Relaxed surfaces of B2Be (F-43m)

Miller indices refer to the conventional cell with roughly a = 4.3 Å. A slab's termination, or an adsorbate's site, needn't be the most stable one. Unless it was free, the lattice is the bulk crystal's, which may come from another functional.

A (111) slab (12 B and 6 Be atoms), relaxed in r2SCAN with the first 6 atoms held:
18
Lattice="3.0455 0 0 -1.5228 2.6375 0 0 0 27.0966" pbc="T T F"
B 1.523 0.879 11.683
B 0 0 12.305
Be 0 1.758 12.927
B 0 0 14.17
B 0 1.758 14.792
Be 1.523 0.879 15.413
B 0 0 6.846
B 0 1.758 6.997
Be 1.523 0.879 7.776
B 0 1.758 9.251
B 1.523 0.879 9.731
Be 0 0 10.441
B 0 1.758 16.673
B 1.523 0.879 17.261
Be 0 0 17.946
B 1.523 0.879 19.249
B 0 0 19.787
Be 0 1.758 20.42

A (110) slab (40 B and 20 Be atoms), relaxed in r2SCAN:
60
Lattice="3.0455 0 0 0 8.614 0 0 0 28.6476" pbc="T T F"
B 0 0.122 6.831
Be 1.523 7.735 6.752
B 1.523 0.964 6.891
B 1.523 2.529 7.639
B 0 7.117 7.709
Be 0 5.171 8.05
B 1.523 6.391 8.141
B 0 3.226 8.185
Be 0 1.315 8.305
Be 1.523 3.04 9.488
B 1.523 5.348 9.649
B 0 4.244 9.695
Be 1.523 7.56 9.671
B 0 0.115 9.92
B 1.523 0.971 9.948
Be 0 5.338 11.165
B 1.523 6.437 11.237
B 0 7.493 11.238
B 1.523 2.226 11.257
B 0 3.256 11.273
Be 0 1.169 11.402
B 1.523 1.059 12.815
Be 1.523 3.272 12.789
B 0 4.337 12.802
B 1.523 5.392 12.791
Be 1.523 7.51 12.754
B 0 8.603 12.814
Be 0 1.08 14.324
B 1.523 2.162 14.324
B 0 3.236 14.324
Be 0 5.409 14.324
B 1.523 6.488 14.324
B 0 7.549 14.324
B 1.523 1.059 15.832
B 0 4.337 15.845
B 0 8.603 15.834
Be 1.523 3.272 15.859
B 1.523 5.392 15.857
Be 1.523 7.51 15.893
Be 0 1.169 17.245
B 1.523 2.226 17.39
B 0 3.256 17.374
B 1.523 6.437 17.41
B 0 7.493 17.41
Be 0 5.338 17.482
B 0 0.115 18.728
B 1.523 0.971 18.699
B 0 4.244 18.953
B 1.523 5.348 18.999
Be 1.523 7.56 18.977
Be 1.523 3.04 19.16
Be 0 1.315 20.343
B 0 3.226 20.463
B 1.523 6.391 20.507
Be 0 5.171 20.597
B 0 7.117 20.939
B 1.523 2.529 21.009
B 0 0.122 21.817
B 1.523 0.964 21.757
Be 1.523 7.735 21.896

A (331) slab (22 B and 11 Be atoms), relaxed in r2SCAN with the first 11 atoms held:
33
Lattice="3.0455 0 0 1.5228 6.6376 0 0 0 23.795" pbc="T T F"
Be 3.046 2.096 10.168
B 0 0 10.662
B 3.046 5.59 10.909
Be 1.523 4.541 11.156
B 1.523 2.445 11.65
B 3.046 1.397 11.898
Be 1.523 0.349 12.145
B 3.046 4.891 12.639
B 1.523 3.843 12.886
Be 3.046 2.795 13.133
B 3.046 0.699 13.627
B 3.047 3.515 6.997
Be 3.048 1.548 7.239
B 1.525 2.682 7.189
B 3.046 5.263 7.289
B 1.525 6.107 7.635
Be 1.522 4.29 8.081
B 1.524 1.72 8.718
B 3.048 0.685 8.943
Be 3.049 6.145 9.029
B 1.523 3.198 9.84
B 3.047 4.172 9.825
B 3.045 6.285 13.749
Be 1.524 5.236 14.268
B 1.522 3.13 14.7
B 3.045 2.088 14.883
Be 1.523 0.952 15.053
B 1.522 4.427 16.037
B 3.045 5.243 16.266
Be 3.046 3.243 16.362
B 3.045 1.196 16.503
B 1.522 0.409 16.824
Be 1.522 6.064 17.078

A (331) slab (22 B and 11 Be atoms), relaxed in r2SCAN with the first 11 atoms held:
33
Lattice="3.0455 0 0 1.5228 6.6376 0 0 0 23.795" pbc="T T F"
Be 3.046 2.096 10.168
B 0 0 10.662
B 3.046 5.59 10.909
Be 1.523 4.541 11.156
B 1.523 2.445 11.65
B 3.046 1.397 11.898
Be 1.523 0.349 12.145
B 3.046 4.891 12.639
B 1.523 3.843 12.886
Be 3.046 2.795 13.133
B 3.046 0.699 13.627
B 3.045 3.456 6.991
B 1.522 2.63 7.119
Be 3.045 1.495 7.179
B 3.045 5.205 7.384
B 1.522 6.05 7.673
Be 1.522 4.2 8.096
B 1.523 1.719 8.704
B 3.045 0.695 8.934
Be 3.045 6.182 9.058
B 3.045 4.163 9.808
B 1.523 3.189 9.861
B 3.046 6.283 13.841
Be 1.523 5.226 14.186
B 1.523 3.163 14.645
B 3.046 2.146 14.882
Be 1.523 1.064 15.052
B 3.046 5.464 15.773
B 1.523 4.509 15.893
Be 3.045 3.44 16.282
B 3.045 1.226 16.434
B 1.523 0.443 16.772
Be 1.523 6.045 17.045
